Relaxed crystal structures

Li5ReN4 (Pmmn), relaxed in r2SCANh:
{"group": "Pmmn", "origin": 2, "cell": {"a": 6.591, "b": 6.667, "c": 4.857}, "sites": [["Li", "2a", 0.25, 0.25, 0.1983], ["Li", "8g", 0.0128, 0.5514, 0.2555], ["Re", "2b", 0.25, 0.75, 0.7775], ["N", "4e", 0.25, 0.5223, 0.9812], ["N", "4f", 0.5209, 0.25, 0.4266]]}

Be3N2 (P63/mmc), relaxed in r2SCANh:
{"group": "P6_3/mmc", "cell": {"a": 2.831, "c": 9.709}, "sites": [["Be", "2b", 0, 0, 0.25], ["Be", "4f", "1/3", "2/3", 0.0782], ["N", "2a", 0, 0, 0], ["N", "2c", "1/3", "2/3", 0.25]]}

LiCaAlN2 (P21/c), relaxed in r2SCANh:
{"group": "P2_1/c", "cell": {"a": 5.739, "b": 6.835, "c": 5.772, "beta": 90.19}, "sites": [["Li", "4e", 0.1316, 0.0988, 0.0915], ["Ca", "4e", 0.4724, 0.1284, 0.7592], ["Al", "4e", 0.1203, 0.6398, 0.0735], ["N", "4e", 0.2116, 0.1064, 0.4343], ["N", "4e", 0.2311, 0.6471, 0.3927]]}

SrMg2N2 (P-3m1), relaxed in r2SCANh:
{"group": "P-3m1", "cell": {"a": 3.604, "c": 6.329}, "sites": [["Sr", "1a", 0, 0, 0], ["Mg", "2d", "1/3", "2/3", 0.3695], ["N", "2d", "1/3", "2/3", 0.7195]]}

Ca3BiN (Pm-3m), relaxed in r2SCANh:
{"group": "Pm-3m", "cell": {"a": 4.884}, "sites": [["Ca", "3c", 0, 0.5, 0.5], ["Bi", "1a", 0, 0, 0], ["N", "1b", 0.5, 0.5, 0.5]]}

Li4Sr3Ge2N6 (C2/m), relaxed in r2SCANh:
{"group": "C2/m", "cell": {"a": 6.127, "b": 9.974, "c": 6.292, "beta": 91.36}, "sites": [["Li", "8j", 0.137, 0.3204, 0.8814], ["Sr", "2a", 0, 0, 0], ["Sr", "4h", 0, 0.1901, 0.5], ["Ge", "4i", 0.3884, 0, 0.6789], ["N", "4i", 0.3018, 0, 0.3702], ["N", "8j", 0.2037, 0.3444, 0.1985]]}

LiCaGaN2 (P21/c), relaxed in r2SCANh:
{"group": "P2_1/c", "cell": {"a": 5.759, "b": 6.898, "c": 5.862, "beta": 90.04}, "sites": [["Li", "4e", 0.1316, 0.1045, 0.0896], ["Ca", "4e", 0.4776, 0.127, 0.7574], ["Ga", "4e", 0.1233, 0.6403, 0.0786], ["N", "4e", 0.2205, 0.1106, 0.43], ["N", "4e", 0.2386, 0.6385, 0.4015]]}

Li4Ca2MgSi2N6 (C2/m), relaxed in r2SCANh:
{"group": "C2/m", "cell": {"a": 5.864, "b": 9.759, "c": 5.585, "beta": 94.89}, "sites": [["Li", "8j", 0.1611, 0.1712, 0.6241], ["Ca", "4g", 0, 0.3221, 0], ["Mg", "2a", 0, 0, 0], ["Si", "4i", 0.3214, 0, 0.3675], ["N", "4i", 0.3781, 0, 0.6873], ["N", "8j", 0.1777, 0.144, 0.2522]]}

Li2GeN2 (P21/c), relaxed in r2SCANh:
{"group": "P2_1/c", "cell": {"a": 5.5, "b": 6.587, "c": 5.488, "beta": 91.98}, "sites": [["Li", "4e", 0.0544, 0.1621, 0.2299], ["Li", "4e", 0.3146, 0.0979, 0.9079], ["Ge", "4e", 0.3502, 0.638, 0.9256], ["N", "4e", 0.2306, 0.6488, 0.6053], ["N", "4e", 0.3022, 0.1217, 0.5511]]}
